Relaxed structures from a DFT study of the reaction SiHCl3(g) → SiCl3* + H* (dissociative adsorption; SiCl3 goes to the C atom and H to the Si atom) at an atom of a step's edge and the lower terrace's nearest (bare C and bare Si) on otherwise H-covered 4H-SiC(0001) with bilayer steps

They can include metastable forms and reference structures, such as a clean host or a free molecule. Learned potentials proposed many of the starting structures, and made any amorphous part.

A slab (C80Cl3H63Si81), relaxed in r2SCAN+rVV10 with the first 96 atoms held:
227
Lattice="12.2996 0 0 0 21.3035 0 0 0 22.5" pbc="T T F"
H 0 1.775 6
H 3.075 1.775 6
H 6.15 1.775 6
H 9.225 1.775 6
H 1.537 4.438 6
H 4.612 4.438 6
H 7.687 4.438 6
H 10.762 4.438 6
H 0 7.101 6
H 3.075 7.101 6
H 6.15 7.101 6
H 9.225 7.101 6
H 1.537 9.764 6
H 4.612 9.764 6
H 7.687 9.764 6
H 10.762 9.764 6
H 0 12.427 6
H 3.075 12.427 6
H 6.15 12.427 6
H 9.225 12.427 6
H 1.537 15.09 6
H 4.612 15.09 6
H 7.687 15.09 6
H 10.762 15.09 6
H 0 17.753 6
H 3.075 17.753 6
H 6.15 17.753 6
H 9.225 17.753 6
H 1.537 20.416 6
H 4.612 20.416 6
H 7.687 20.416 6
H 10.762 20.416 6
C 0 1.775 7.08
C 3.075 1.775 7.08
C 6.15 1.775 7.08
C 9.225 1.775 7.08
C 1.537 4.438 7.08
C 4.612 4.438 7.08
C 7.687 4.438 7.08
C 10.762 4.438 7.08
C 0 7.101 7.08
C 3.075 7.101 7.08
C 6.15 7.101 7.08
C 9.225 7.101 7.08
C 1.537 9.764 7.08
C 4.612 9.764 7.08
C 7.687 9.764 7.08
C 10.762 9.764 7.08
C 0 12.427 7.08
C 3.075 12.427 7.08
C 6.15 12.427 7.08
C 9.225 12.427 7.08
C 1.537 15.09 7.08
C 4.612 15.09 7.08
C 7.687 15.09 7.08
C 10.762 15.09 7.08
C 0 17.753 7.08
C 3.075 17.753 7.08
C 6.15 17.753 7.08
C 9.225 17.753 7.08
C 1.537 20.416 7.08
C 4.612 20.416 7.08
C 7.687 20.416 7.08
C 10.762 20.416 7.08
Si 0 0 7.707
Si 3.075 0 7.707
Si 6.15 0 7.707
Si 9.225 0 7.707
Si 1.537 2.663 7.707
Si 4.612 2.663 7.707
Si 7.687 2.663 7.707
Si 10.762 2.663 7.707
Si 0 5.326 7.707
Si 3.075 5.326 7.707
Si 6.15 5.326 7.707
Si 9.225 5.326 7.707
Si 1.537 7.989 7.707
Si 4.612 7.989 7.707
Si 7.687 7.989 7.707
Si 10.762 7.989 7.707
Si 0 10.652 7.707
Si 3.075 10.652 7.707
Si 6.15 10.652 7.707
Si 9.225 10.652 7.707
Si 1.537 13.315 7.707
Si 4.612 13.315 7.707
Si 7.687 13.315 7.707
Si 10.762 13.315 7.707
Si 0 15.978 7.707
Si 3.075 15.978 7.707
Si 6.15 15.978 7.707
Si 9.225 15.978 7.707
Si 1.537 18.641 7.707
Si 4.612 18.641 7.707
Si 7.687 18.641 7.707
Si 10.762 18.641 7.707
C 0 0.007 9.546
C 3.075 0.007 9.546
C 6.15 0.008 9.546
C 9.224 0.007 9.546
C 1.537 2.652 9.578
C 4.612 2.653 9.578
C 7.687 2.652 9.578
C 10.761 2.651 9.578
C 3.073 5.303 9.599
C 6.149 5.303 9.6
C 9.223 5.3 9.6
C 12.298 5.3 9.6
C 1.535 7.971 9.597
C 4.611 7.976 9.583
C 7.686 7.973 9.6
C 10.76 7.971 9.601
C 3.069 10.627 9.615
C 6.148 10.646 9.6
C 9.224 10.648 9.605
C 12.296 10.645 9.605
C 1.543 13.318 9.633
C 4.621 13.322 9.626
C 7.688 13.322 9.59
C 10.768 13.322 9.595
C 0.003 15.991 9.599
C 3.077 15.995 9.603
C 6.15 15.992 9.599
C 9.226 15.993 9.601
C 1.538 18.677 9.649
C 4.613 18.677 9.649
C 7.688 18.676 9.649
C 10.763 18.676 9.649
Si 3.09 12.396 9.955
Si 0 1.762 10.173
Si 3.075 1.763 10.173
Si 6.149 1.763 10.173
Si 9.223 1.761 10.173
Si 1.539 4.408 10.233
Si 4.611 4.41 10.232
Si 7.683 4.408 10.233
Si 10.76 4.406 10.231
Si 3.083 7.077 10.243
Si 6.14 7.078 10.243
Si 9.218 7.07 10.237
Si 12.298 7.068 10.237
Si 7.682 9.743 10.25
Si 10.753 9.739 10.249
Si 6.176 12.401 10.228
Si 9.224 12.424 10.204
Si 12.281 12.408 10.22
Si 1.539 15.123 10.226
Si 4.616 15.122 10.223
Si 7.69 15.097 10.215
Si 10.762 15.1 10.216
Si 0 17.777 10.245
Si 3.076 17.783 10.246
Si 6.151 17.776 10.245
Si 9.225 17.774 10.246
Si 1.518 9.727 10.255
Si 4.629 9.742 10.316
Si 1.537 20.504 10.262
Si 4.612 20.504 10.262
Si 7.687 20.502 10.262
Si 10.762 20.502 10.262
H 6.178 12.484 11.707
H 9.227 12.475 11.695
H 12.295 12.466 11.71
H 1.528 15.102 11.712
H 4.628 15.105 11.711
H 7.683 15.09 11.705
H 10.769 15.092 11.706
H 0.003 17.726 11.736
H 3.075 17.729 11.737
H 6.148 17.727 11.736
H 9.225 17.732 11.737
C 3.074 1.595 12.048
C 6.148 1.595 12.048
C 9.223 1.593 12.048
C 12.298 1.593 12.048
C 1.534 4.301 12.117
C 4.609 4.307 12.117
C 7.684 4.303 12.118
C 10.759 4.3 12.117
C 3.065 7.011 12.122
C 6.147 7.017 12.124
C 9.219 7.001 12.12
C 12.294 6.998 12.121
C 1.526 9.644 12.109
C 10.754 9.64 12.12
C 4.594 9.687 12.107
C 7.678 9.653 12.116
Si 1.537 0.531 12.351
Si 4.611 0.531 12.351
Si 7.685 0.53 12.351
Si 10.76 0.529 12.35
H 3.262 12.892 12.412
H 1.51 10.664 12.516
H 7.687 10.672 12.529
H 10.754 10.655 12.543
Si 3.074 3.379 12.719
Si 6.145 3.379 12.719
Si 9.22 3.376 12.72
Si 12.298 3.375 12.72
Si 1.542 6.103 12.735
Si 4.607 6.115 12.732
Si 7.671 6.107 12.735
Si 10.756 6.096 12.735
Si 3.119 8.84 12.737
Si 6.083 8.848 12.74
Si -0.001 8.776 12.75
Si 9.205 8.78 12.75
H 1.537 21.205 13.698
H 4.611 21.205 13.698
H 7.685 21.205 13.698
H 10.761 21.204 13.698
Si 3.419 13.11 13.881
H 3.073 3.355 14.209
H 6.146 3.355 14.209
H 9.223 3.354 14.21
H 12.295 3.354 14.21
H 1.528 6.097 14.226
H 4.606 6.101 14.223
H 7.687 6.1 14.226
H 10.757 6.1 14.226
H -0.001 8.785 14.24
H 3.06 8.78 14.228
H 6.134 8.795 14.231
H 9.217 8.782 14.24
Cl 3.014 15.052 14.308
Cl 5.3 12.671 14.459
Cl 2.085 11.928 14.844

A slab (C80Cl3H63Si81), relaxed in r2SCAN+rVV10 with the first 96 atoms held:
227
Lattice="12.2996 0 0 0 21.3035 0 0 0 22.5" pbc="T T F"
H 0 1.775 6
H 3.075 1.775 6
H 6.15 1.775 6
H 9.225 1.775 6
H 1.537 4.438 6
H 4.612 4.438 6
H 7.687 4.438 6
H 10.762 4.438 6
H 0 7.101 6
H 3.075 7.101 6
H 6.15 7.101 6
H 9.225 7.101 6
H 1.537 9.764 6
H 4.612 9.764 6
H 7.687 9.764 6
H 10.762 9.764 6
H 0 12.427 6
H 3.075 12.427 6
H 6.15 12.427 6
H 9.225 12.427 6
H 1.537 15.09 6
H 4.612 15.09 6
H 7.687 15.09 6
H 10.762 15.09 6
H 0 17.753 6
H 3.075 17.753 6
H 6.15 17.753 6
H 9.225 17.753 6
H 1.537 20.416 6
H 4.612 20.416 6
H 7.687 20.416 6
H 10.762 20.416 6
C 0 1.775 7.08
C 3.075 1.775 7.08
C 6.15 1.775 7.08
C 9.225 1.775 7.08
C 1.537 4.438 7.08
C 4.612 4.438 7.08
C 7.687 4.438 7.08
C 10.762 4.438 7.08
C 0 7.101 7.08
C 3.075 7.101 7.08
C 6.15 7.101 7.08
C 9.225 7.101 7.08
C 1.537 9.764 7.08
C 4.612 9.764 7.08
C 7.687 9.764 7.08
C 10.762 9.764 7.08
C 0 12.427 7.08
C 3.075 12.427 7.08
C 6.15 12.427 7.08
C 9.225 12.427 7.08
C 1.537 15.09 7.08
C 4.612 15.09 7.08
C 7.687 15.09 7.08
C 10.762 15.09 7.08
C 0 17.753 7.08
C 3.075 17.753 7.08
C 6.15 17.753 7.08
C 9.225 17.753 7.08
C 1.537 20.416 7.08
C 4.612 20.416 7.08
C 7.687 20.416 7.08
C 10.762 20.416 7.08
Si 0 0 7.707
Si 3.075 0 7.707
Si 6.15 0 7.707
Si 9.225 0 7.707
Si 1.537 2.663 7.707
Si 4.612 2.663 7.707
Si 7.687 2.663 7.707
Si 10.762 2.663 7.707
Si 0 5.326 7.707
Si 3.075 5.326 7.707
Si 6.15 5.326 7.707
Si 9.225 5.326 7.707
Si 1.537 7.989 7.707
Si 4.612 7.989 7.707
Si 7.687 7.989 7.707
Si 10.762 7.989 7.707
Si 0 10.652 7.707
Si 3.075 10.652 7.707
Si 6.15 10.652 7.707
Si 9.225 10.652 7.707
Si 1.537 13.315 7.707
Si 4.612 13.315 7.707
Si 7.687 13.315 7.707
Si 10.762 13.315 7.707
Si 0 15.978 7.707
Si 3.075 15.978 7.707
Si 6.15 15.978 7.707
Si 9.225 15.978 7.707
Si 1.537 18.641 7.707
Si 4.612 18.641 7.707
Si 7.687 18.641 7.707
Si 10.762 18.641 7.707
C 0 0.007 9.546
C 3.075 0.007 9.546
C 6.15 0.007 9.546
C 9.225 0.007 9.546
C 1.537 2.651 9.578
C 4.612 2.652 9.579
C 7.687 2.651 9.578
C 10.762 2.65 9.578
C -0.001 5.298 9.601
C 3.074 5.3 9.602
C 6.15 5.299 9.602
C 9.224 5.299 9.601
C 1.536 7.968 9.603
C 4.613 7.964 9.597
C 7.687 7.97 9.604
C 10.761 7.969 9.603
C 0 10.645 9.609
C 3.071 10.631 9.6
C 6.151 10.647 9.606
C 9.224 10.645 9.609
C 1.537 13.32 9.604
C 4.619 13.322 9.603
C 7.688 13.321 9.595
C 10.763 13.321 9.595
C 0.002 15.994 9.601
C 3.076 15.994 9.6
C 6.151 15.995 9.599
C 9.225 15.995 9.6
C 1.538 18.677 9.65
C 4.613 18.677 9.65
C 7.688 18.677 9.65
C 10.763 18.677 9.649
Si 0 1.758 10.172
Si 3.075 1.758 10.172
Si 6.149 1.758 10.172
Si 9.224 1.758 10.172
Si 1.537 4.402 10.231
Si 4.612 4.404 10.231
Si 7.687 4.402 10.231
Si 10.761 4.402 10.23
Si 3.074 7.07 10.238
Si 6.15 7.069 10.237
Si 9.224 7.068 10.235
Si 12.298 7.067 10.235
Si 1.533 9.74 10.246
Si 7.686 9.745 10.246
Si 10.76 9.745 10.245
Si 4.613 9.754 10.237
Si 3.08 12.412 10.182
Si 6.156 12.426 10.214
Si 9.225 12.429 10.207
Si 12.296 12.426 10.212
Si 1.54 15.103 10.219
Si 4.614 15.106 10.216
Si 7.688 15.1 10.214
Si 10.763 15.1 10.215
Si 0 17.772 10.245
Si 3.075 17.773 10.245
Si 6.15 17.773 10.245
Si 9.225 17.772 10.245
Si 1.538 20.498 10.258
Si 4.612 20.498 10.258
Si 7.687 20.498 10.258
Si 10.762 20.498 10.258
H 6.161 12.453 11.704
H 9.225 12.465 11.698
H 12.294 12.462 11.704
H 1.544 15.095 11.711
H 4.618 15.111 11.706
H 7.684 15.092 11.705
H 10.763 15.092 11.705
H 0.001 17.735 11.737
H 3.075 17.733 11.737
H 6.15 17.734 11.737
H 9.225 17.736 11.737
C -0.001 1.589 12.048
C 3.075 1.591 12.048
C 6.149 1.591 12.048
C 9.224 1.589 12.048
C 1.536 4.296 12.118
C 4.611 4.3 12.119
C 7.687 4.296 12.118
C 10.761 4.296 12.118
C 3.068 6.996 12.127
C 6.153 6.995 12.125
C 9.224 6.996 12.122
C 12.297 6.996 12.123
C 4.606 9.523 12.065
C 1.528 9.645 12.119
C 7.689 9.646 12.122
C 10.759 9.64 12.12
Si 1.537 0.522 12.348
Si 4.612 0.523 12.348
Si 7.686 0.522 12.348
Si 10.762 0.521 12.348
H 1.524 10.662 12.537
H 7.692 10.662 12.542
H 10.76 10.654 12.542
Si 3.074 3.368 12.72
Si 6.149 3.368 12.72
Si 9.224 3.365 12.72
Si 12.298 3.365 12.72
Si 1.532 6.087 12.739
Si 4.611 6.094 12.738
Si 7.689 6.088 12.738
Si 10.76 6.089 12.736
Si 3.063 8.791 12.763
Si 6.153 8.788 12.761
Si 9.223 8.774 12.752
Si 12.295 8.774 12.752
H 3.884 12.976 12.826
H 1.537 21.205 13.699
H 4.612 21.205 13.699
H 7.686 21.205 13.699
H 10.762 21.204 13.699
H 3.074 3.354 14.21
H 6.149 3.354 14.21
H 9.224 3.352 14.21
H 12.298 3.352 14.21
H 1.528 6.093 14.23
H 4.612 6.099 14.229
H 7.691 6.094 14.229
H 10.76 6.095 14.227
H 6.142 8.776 14.249
H 9.223 8.775 14.242
H 12.298 8.777 14.243
H 3.077 8.79 14.251
Si 4.007 12.975 14.292
Cl 5.668 11.933 14.839
Cl 4.131 14.876 14.989
Cl 2.36 12.063 15.068
